Relaxed point defects in CdTe2 (Pa-3)

Each is one defect in a periodic cell, named by the atoms that it adds and removes. Nearby atoms may have rearranged, and its site needn't be the most stable one. Unless it was free, the lattice is the bulk crystal's, which may come from another functional.

One Cd vacancy (Cd15Te32, charge -2), relaxed in r2SCAN+rVV10:
47
Lattice="7.1733 -7.1733 -7.1733 7.1733 7.1733 -7.1733 7.1733 -7.1733 7.1733" pbc="T T T"
Te 15.035 -0.751 -11.696
Cd 14.371 -3.483 -10.788
Te 11.549 -2.79 -9.964
Te 13.552 0.779 -9.947
Te 17.116 -6.383 -7.955
Te 15.181 -2.801 -7.952
Te 9.965 0.768 -7.999
Te 7.928 4.549 -7.853
Cd 10.759 -3.749 -7.251
Cd 14.344 -7.168 -7.174
Cd 7.175 -0.001 -7.175
Cd 10.648 3.598 -7.208
Te 18.867 -7.874 -6.437
Te 11.532 -0.852 -6.405
Te 13.579 -4.359 -6.33
Te 15.125 -8.009 -4.373
Te 9.964 -4.391 -4.387
Te 17.127 -4.38 -4.374
Te 8.012 -0.783 -4.358
Te 9.976 2.766 -4.376
Cd 7.106 -3.61 -3.77
Cd 17.947 -7.198 -3.708
Cd 10.585 -7.243 -3.606
Cd 10.932 0.063 -3.579
Cd 3.569 0.02 -3.475
Cd 14.42 -3.571 -3.405
Te 11.546 -9.945 -2.814
Te 13.507 -6.395 -2.822
Te 4.396 -2.795 -2.81
Te 11.555 -2.788 -2.796
Te 6.392 0.833 -2.811
Te 15.12 -9.951 -0.782
Te 9.994 -6.325 -0.779
Te 7.94 -2.812 -0.85
Te 2.656 0.702 -0.745
Cd 10.875 -10.777 0.018
Cd 7.18 -7.172 -0.007
Cd 10.757 -3.418 0.067
Te 13.594 -11.724 0.676
Te 11.555 -7.949 0.817
Te 6.342 -4.374 0.77
Te 13.571 -4.399 0.772
Te 4.403 -0.795 0.771
Te 7.969 -7.958 2.762
Te 9.973 -4.385 2.784
Cd 7.152 -3.698 3.605
Te 6.485 -6.426 4.517

One Te vacancy (Cd16Te31, charge -2), relaxed in r2SCAN+rVV10:
47
Lattice="7.1733 -7.1733 -7.1733 7.1733 7.1733 -7.1733 7.1733 -7.1733 7.1733" pbc="T T T"
Cd 14.286 -3.522 -10.757
Te 13.557 0.774 -9.955
Te 11.541 -2.754 -9.89
Te 10.046 -6.352 -7.956
Te 8.017 -2.8 -7.952
Te 15.165 -2.808 -7.96
Te 10.012 0.822 -7.986
Cd 7.303 -7.2 -7.119
Cd 14.413 -7.191 -7.087
Cd 17.921 -3.649 -7.121
Cd 10.747 -3.66 -6.952
Te 11.599 -0.804 -6.388
Te 6.415 2.845 -6.368
Te 11.582 -7.966 -6.349
Te 13.635 -4.419 -6.318
Te 15.242 -8.135 -4.39
Te 7.987 -0.786 -4.406
Te 9.973 2.933 -4.425
Te 8.086 -7.932 -4.311
Te 17.08 -4.367 -4.346
Te 15.125 -0.989 -4.279
Te 10.257 -4.009 -4.1
Cd 17.944 -7.159 -3.751
Cd 7.41 -3.758 -3.707
Cd 10.72 0.22 -3.745
Cd 10.905 -6.823 -3.644
Cd 3.647 -0.107 -3.578
Cd 13.225 -3.265 -3.346
Te 13.665 -6.166 -2.874
Te 4.528 -2.856 -2.883
Te 11.551 -9.864 -2.773
Te 6.432 0.812 -2.773
Te 13.536 0.76 -2.809
Te 15.145 -2.755 -0.87
Te 10.021 0.717 -0.872
Te 10.024 -6.342 -0.765
Te 8 -2.818 -0.844
Cd 14.345 -7.126 -0.133
Cd 3.585 -3.535 -0.105
Cd 7.277 -7.175 0.097
Cd 10.667 -3.645 0.238
Te 11.644 -0.909 0.657
Te 13.555 -11.611 0.752
Te 11.617 -7.998 0.766
Te 6.398 -4.396 0.773
Te 9.975 -4.473 2.939
Cd 7.101 -3.619 3.606

One interstitial Cd atom (Cd17Te32, charge +2), relaxed in r2SCAN+rVV10:
49
Lattice="7.1733 -7.1733 -7.1733 7.1733 7.1733 -7.1733 7.1733 -7.1733 7.1733" pbc="T T T"
Te 15.163 -0.872 -11.385
Cd 10.778 0.069 -10.499
Te 11.606 -2.747 -9.981
Te 17.119 -6.346 -7.986
Te 15.06 -2.738 -8.012
Te 8.048 -2.718 -7.936
Te 8.091 4.244 -7.943
Te 9.992 0.905 -7.842
Cd 14.369 -7.141 -7.151
Cd 17.704 -3.559 -7.193
Cd 7.201 0.033 -7.154
Cd 10.847 -3.503 -7.136
Te 13.576 -4.36 -6.367
Te 11.621 -7.94 -6.32
Te 18.561 -7.948 -6.255
Cd 8.091 -6.264 -6.296
Te 11.599 -0.746 -6.344
Te 15.233 -7.847 -4.356
Te 17.191 -4.373 -4.365
Te 7.98 -0.786 -4.363
Te 9.986 2.862 -4.389
Te 9.997 -4.372 -4.348
Cd 14.413 -10.499 -3.554
Cd 14.372 -3.585 -3.609
Cd 10.734 0.044 -3.617
Cd 7.165 3.382 -3.566
Cd 10.841 -7.16 -3.509
Cd 7.208 -3.521 -3.516
Te 6.405 -6.307 -2.76
Te 13.594 -6.323 -2.769
Te 4.384 -2.738 -2.773
Te 11.582 -2.74 -2.777
Te 6.337 0.733 -2.775
Te 11.591 -9.973 -2.741
Te 3.011 0.836 -0.876
Te 9.973 -6.361 -0.785
Te 8.002 -2.748 -0.76
Cd 13.508 -0.82 -0.803
Cd 7.195 -7.132 0.022
Cd 10.732 -3.614 0.018
Cd 3.867 -3.554 0.051
Te 11.581 -8.016 0.706
Te 13.485 -11.35 0.814
Te 13.531 -4.391 0.807
Te 6.511 -4.361 0.886
Te 7.993 -7.971 2.799
Te 9.97 -4.368 2.853
Cd 10.796 -7.189 3.36
Te 6.408 -6.237 4.258

One interstitial Te atom (Cd16Te33, charge +2), relaxed in r2SCAN+rVV10:
49
Lattice="7.1733 -7.1733 -7.1733 7.1733 7.1733 -7.1733 7.1733 -7.1733 7.1733" pbc="T T T"
Te 15.106 -0.789 -11.557
Cd 10.762 0.072 -10.535
Te 11.598 -2.753 -9.944
Te 15.116 -2.718 -8.053
Te 9.925 0.784 -7.856
Te 8.109 4.297 -7.887
Cd 17.751 -3.716 -7.82
Te 7.855 -2.956 -7.719
Cd 11.097 -3.612 -7.15
Cd 14.362 -7.211 -7.002
Te 7.98 -5.727 -6.465
Te 11.592 -0.813 -6.381
Te 18.63 -7.939 -6.277
Te 13.772 -4.386 -6.312
Te 6.358 2.813 -6.345
Te 11.626 -7.947 -6.239
Te 9.947 -4.269 -4.418
Te 7.929 -0.822 -4.384
Te 9.961 2.783 -4.41
Te 15.249 -7.969 -4.261
Te 17.356 -4.344 -4.326
Cd 10.681 -0.136 -3.643
Cd 7.137 3.437 -3.567
Cd 10.684 -6.971 -3.546
Cd 14.421 -3.541 -3.489
Cd 14.523 -10.69 -3.341
Cd 7.168 -3.509 -3.34
Te 13.497 0.844 -3.086
Te 11.644 -9.864 -3.028
Te 13.605 -6.326 -2.791
Te 11.652 -2.791 -2.771
Te 6.406 -6.34 -2.746
Te 6.39 0.744 -2.724
Te 4.338 -2.707 -2.565
Te 9.898 0.68 -0.855
Te 3.129 0.773 -0.92
Te 9.968 -6.266 -0.805
Te 8.036 -2.747 -0.709
Cd 13.692 -0.595 -0.732
Cd 7.224 -7.115 0.03
Cd 14.27 -7.105 0.021
Cd 10.808 -3.53 -0.013
Cd 3.876 -3.703 0.136
Te 11.523 -8.051 0.609
Te 6.568 -4.386 0.926
Te 12.782 -11.086 1.138
Te 8.071 -8.01 2.762
Te 9.995 -4.381 2.876
Cd 10.938 -7.173 3.278

One interstitial Te atom (Cd16Te33, charge +1, atomic moments summing to 0.6 μB), relaxed in r2SCAN+rVV10:
49
Lattice="7.1733 -7.1733 -7.1733 7.1733 7.1733 -7.1733 7.1733 -7.1733 7.1733" pbc="T T T"
Te 15.087 -0.773 -11.504
Cd 10.752 0.109 -10.556
Te 11.648 -2.704 -10.022
Te 15.125 -2.729 -8.039
Te 9.922 0.788 -7.857
Te 8.096 4.281 -7.899
Cd 17.761 -3.766 -7.837
Te 7.92 -3.015 -7.737
Cd 10.995 -3.521 -7.2
Cd 14.306 -7.208 -7.002
Te 7.975 -5.765 -6.357
Te 11.642 -0.782 -6.411
Te 11.557 -7.895 -6.277
Te 18.637 -7.908 -6.292
Te 13.722 -4.369 -6.319
Te 6.372 2.776 -6.344
Te 9.954 -4.276 -4.415
Te 7.983 -0.829 -4.38
Te 9.944 2.796 -4.412
Te 15.247 -7.949 -4.283
Te 17.294 -4.314 -4.309
Cd 10.722 -0.139 -3.678
Cd 10.669 -6.974 -3.533
Cd 14.381 -3.585 -3.491
Cd 7.126 3.332 -3.517
Cd 7.19 -3.501 -3.357
Cd 14.576 -10.662 -3.335
Te 11.642 -9.862 -3.028
Te 13.588 -6.371 -2.756
Te 11.653 -2.788 -2.756
Te 6.383 -6.313 -2.697
Te 6.295 0.675 -2.712
Te 4.333 -2.71 -2.552
Te 3.277 0.909 -1.04
Te 9.87 0.661 -0.883
Te 10.015 -6.249 -0.788
Te 8.031 -2.736 -0.705
Cd 13.749 -0.555 -0.707
Cd 7.301 -7.064 0.026
Cd 10.819 -3.514 -0.002
Cd 14.286 -7.2 0.056
Cd 3.861 -3.685 0.137
Te 11.543 -8.167 0.605
Te 6.565 -4.351 0.955
Te 12.718 -11.149 1.219
Te 8.045 -8.014 2.765
Te 10.032 -4.362 2.838
Cd 10.887 -7.211 3.221
Te 6.332 -6.301 4.104

Cd in place of one Te atom (Cd17Te31, charge -2), loosely relaxed in r2SCAN+rVV10:
48
Lattice="7.1733 -7.1733 -7.1733 7.1733 7.1733 -7.1733 7.1733 -7.1733 7.1733" pbc="T T T"
Te 15.012 -0.928 -11.575
Cd 14.252 -3.618 -10.702
Te 11.463 -2.785 -9.916
Te 9.941 0.761 -7.969
Te 9.964 -6.372 -7.928
Te 17.155 -6.345 -7.897
Te 15.099 -2.804 -7.916
Te 8.042 4.363 -7.911
Cd 10.731 -3.564 -7.13
Cd 7.172 -0.072 -7.128
Cd 10.776 3.489 -7.124
Te 11.587 -0.787 -6.374
Te 6.412 2.742 -6.388
Te 18.783 -7.962 -6.334
Te 13.512 -4.395 -6.271
Te 15.148 -7.97 -4.388
Cd 9.865 -4.414 -4.388
Te 17.11 -4.337 -4.404
Te 8.038 -0.886 -4.341
Te 9.955 2.742 -4.31
Cd 10.63 -7.025 -3.793
Cd 7.158 -3.591 -3.717
Cd 17.93 -7.124 -3.589
Cd 14.308 -3.561 -3.463
Cd 10.816 -0.061 -3.469
Cd 3.599 -0.009 -3.527
Te 11.509 -9.85 -2.855
Te 6.397 -6.368 -2.824
Te 13.528 -6.421 -2.781
Te 4.423 -2.837 -2.754
Te 11.602 -2.752 -2.793
Te 6.33 0.876 -2.761
Te 10.034 -6.379 -0.853
Te 8.001 -2.79 -0.87
Te 15.139 -9.999 -0.829
Cd 10.771 -10.693 -0.055
Cd 10.847 -3.549 -0.113
Cd 7.183 0.018 -0.051
Cd 7.241 -7.166 -0.034
Cd 14.351 -0.015 -0.034
Te 13.518 -11.584 0.722
Te 6.41 -4.397 0.74
Te 4.42 -0.87 0.702
Te 11.572 -7.971 0.877
Te 9.984 -4.375 2.717
Te 8.009 -7.985 2.794
Cd 7.183 -3.567 3.54
Te 6.449 -6.318 4.365

Cd in place of one Te atom (Cd17Te31, charge -4), loosely relaxed in r2SCAN+rVV10:
48
Lattice="7.1733 -7.1733 -7.1733 7.1733 7.1733 -7.1733 7.1733 -7.1733 7.1733" pbc="T T T"
Te 14.867 -0.908 -11.717
Cd 14.549 -3.629 -10.546
Te 11.555 -2.749 -10.056
Te 13.471 0.838 -10.09
Te 7.973 -2.811 -7.953
Te 15.171 -2.711 -7.897
Te 9.821 0.703 -7.86
Te 8.041 4.334 -7.873
Te 17.057 -6.179 -7.846
Cd 10.738 -3.389 -7.321
Cd 10.787 3.395 -7.167
Cd 14.233 -6.827 -7.08
Cd 7.07 -0.088 -6.862
Te 11.646 -0.736 -6.386
Te 18.662 -7.814 -6.323
Te 6.377 2.803 -6.3
Te 12.76 -4.609 -5.776
Te 15.091 -0.823 -4.493
Te 15.128 -7.964 -4.42
Te 17.065 -4.342 -4.382
Te 10.063 2.733 -4.316
Cd 10.325 -4.452 -4.176
Te 8.007 -0.878 -4.105
Cd 10.411 -7.451 -3.921
Cd 7.659 -3.875 -3.931
Cd 17.771 -7.096 -3.516
Cd 10.785 -0.037 -3.536
Cd 14.303 -3.661 -3.401
Cd 3.536 -0.485 -3.41
Te 11.698 -9.872 -2.902
Te 4.574 -3.11 -2.703
Te 6.303 0.908 -2.718
Te 13.511 -6.593 -2.6
Te 11.682 -2.55 -2.581
Te 10.25 -6.025 -1.489
Te 7.747 -2.676 -0.925
Te 2.758 0.714 -0.857
Cd 7.774 -7.074 -0.464
Cd 14.292 -0.014 -0.164
Cd 10.731 -10.351 -0.052
Cd 10.55 -3.319 -0.05
Te 13.451 -11.606 0.655
Te 6.52 -4.567 0.701
Te 4.331 -0.949 0.688
Te 11.553 -7.862 1.068
Te 10.06 -4.447 2.687
Cd 7.357 -3.592 3.445
Te 6.469 -6.293 4.307

Te in place of one Cd atom (Cd15Te33, charge -2), loosely relaxed in r2SCAN+rVV10:
48
Lattice="7.1733 -7.1733 -7.1733 7.1733 7.1733 -7.1733 7.1733 -7.1733 7.1733" pbc="T T T"
Te 15.038 -0.77 -11.745
Cd 14.397 -3.444 -10.81
Cd 10.738 0.167 -10.354
Te 11.553 -2.807 -9.922
Te 15.202 -2.886 -8.001
Te 7.993 -2.729 -7.961
Te 8.327 4.011 -7.969
Te 17.011 -6.404 -7.918
Te 9.953 0.939 -7.725
Cd 10.698 -3.872 -7.17
Cd 14.297 -0.172 -7.229
Te 11.633 -7.921 -6.355
Te 11.558 -0.996 -6.445
Te 6.442 2.81 -6.359
Te 13.556 -4.35 -6.34
Te 18.107 -8.063 -5.982
Te 15.226 -7.709 -4.376
Te 17.161 -4.349 -4.376
Te 7.949 -0.805 -4.376
Te 10.053 -4.282 -4.327
Te 10.047 2.765 -4.32
Cd 7.272 -3.667 -3.759
Cd 10.747 -0.049 -3.756
Cd 14.49 -10.378 -3.654
Cd 10.52 -7.09 -3.64
Cd 14.341 -3.631 -3.5
Cd 3.59 -0.015 -3.403
Te 6.357 0.892 -2.884
Te 11.611 -9.917 -2.788
Te 6.426 -6.397 -2.797
Te 13.35 -6.352 -2.751
Te 4.47 -2.812 -2.796
Te 11.799 -2.452 -2.492
Te 7.947 -2.821 -0.889
Te 13.233 -0.457 -0.851
Te 9.958 -6.384 -0.766
Te 2.626 0.622 -0.728
Cd 14.222 -7.17 -0.058
Cd 7.105 0.042 -0.149
Cd 10.897 -10.833 0.009
Cd 10.755 -3.644 -0.003
Cd 3.908 -3.532 0.127
Te 13.623 -11.625 0.699
Te 11.536 -7.994 0.823
Te 6.534 -4.439 0.841
Te 8.135 -8.062 2.658
Te 9.987 -4.421 2.829
Te 6.531 -6.254 4.018

Te in place of one Cd atom (Cd35Te73, charge +2), relaxed in r2SCAN+rVV10:
108
Lattice="0 -7.1733 -14.3465 -14.3465 0 7.1733 -7.1733 14.3465 0" pbc="T T T"
Te -4.367 -4.388 -11.582
Te -6.378 -0.805 -11.563
Te -4.397 2.801 -11.561
Te -6.381 6.369 -11.506
Cd -7.172 -3.586 -10.772
Cd -3.598 0.002 -10.755
Cd -7.195 3.507 -10.719
Cd -10.806 7.185 -10.684
Te -7.962 -6.376 -9.961
Te -2.788 -2.793 -9.977
Te -7.987 0.762 -9.97
Te -9.973 4.395 -9.975
Te -7.986 7.998 -9.978
Te -9.978 -2.805 -9.95
Te -11.509 -6.373 -7.974
Te -13.526 -2.806 -7.981
Te -6.393 -2.797 -7.982
Te -11.565 0.801 -7.977
Te -4.386 0.791 -7.967
Te -13.559 4.387 -7.981
Te -6.378 4.383 -7.977
Te -11.57 7.985 -7.939
Cd -3.617 -3.553 -7.178
Cd -14.343 0.024 -7.185
Cd -7.17 0.006 -7.194
Cd -17.863 3.534 -7.158
Cd -10.776 3.593 -7.18
Cd -3.594 3.575 -7.172
Cd -14.338 7.159 -7.164
Cd -7.172 7.15 -7.154
Cd -10.726 -3.498 -7.123
Te -7.976 -4.398 -6.386
Te -15.16 -4.325 -6.374
Te -17.129 -0.778 -6.379
Te -2.79 -0.788 -6.369
Te -9.956 -0.75 -6.367
Te -15.114 2.793 -6.359
Te -7.983 2.792 -6.4
Te -17.15 6.359 -6.353
Te -9.955 6.376 -6.391
Te -8.002 9.943 -6.431
Te -11.555 -4.385 -4.386
Te -13.561 -0.801 -4.399
Te -6.449 -0.827 -4.4
Te -11.559 2.792 -4.392
Te -4.384 2.77 -4.386
Te -13.546 6.367 -4.381
Te -6.382 6.37 -4.368
Te -11.556 9.952 -4.394
Cd -7.231 10.727 -3.698
Cd -3.72 -0.072 -3.606
Cd -10.783 0.009 -3.57
Cd -14.338 3.591 -3.557
Cd -7.193 3.576 -3.622
Cd -17.854 7.214 -3.558
Cd -10.745 7.157 -3.607
Cd -14.353 10.742 -3.577
Cd -14.301 -3.554 -3.506
Te -9.978 -2.792 -2.784
Te -15.152 0.796 -2.812
Te -7.986 0.797 -2.792
Te -17.151 4.388 -2.788
Te -9.974 4.371 -2.783
Te -15.108 7.974 -2.78
Te -7.969 7.973 -2.785
Te -9.978 11.542 -2.788
Te -13.534 -2.782 -0.76
Te -11.583 0.789 -0.787
Te -4.38 0.808 -0.82
Te -13.556 4.37 -0.774
Te -6.42 4.369 -0.82
Te -11.583 7.9 -0.809
Te -18.75 7.953 -0.797
Te -4.405 7.952 -0.801
Te -6.376 11.489 -0.806
Te -13.549 11.556 -0.789
Cd -10.795 10.635 -0.054
Cd -14.369 0.002 -0.029
Cd -7.194 -0.003 -0.015
Te -0.009 -0.005 -0.008
Cd -10.759 3.566 0.001
Cd -3.669 3.645 -0.018
Cd -7.191 7.141 -0.004
Cd -14.379 7.156 0.01
Cd -17.92 10.726 0.001
Te -9.965 -0.817 0.76
Te -15.155 2.775 0.806
Te -7.976 2.774 0.802
Te -17.153 6.366 0.792
Te -9.965 6.36 0.801
Te -15.141 9.962 0.802
Te -8 9.967 0.808
Te -10.018 13.533 0.792
Te -13.545 -0.83 2.8
Te -11.559 2.769 2.8
Te -13.551 6.399 2.786
Te -18.742 9.958 2.796
Te -11.554 9.969 2.775
Te -13.563 13.544 2.781
Cd -10.715 -0.016 3.508
Cd -14.335 3.656 3.552
Cd -17.938 7.16 3.58
Cd -10.77 7.168 3.583
Cd -14.361 10.754 3.589
Te -15.161 0.788 4.327
Te -17.138 4.361 4.384
Te -15.154 7.97 4.381
Te -17.164 11.554 4.402
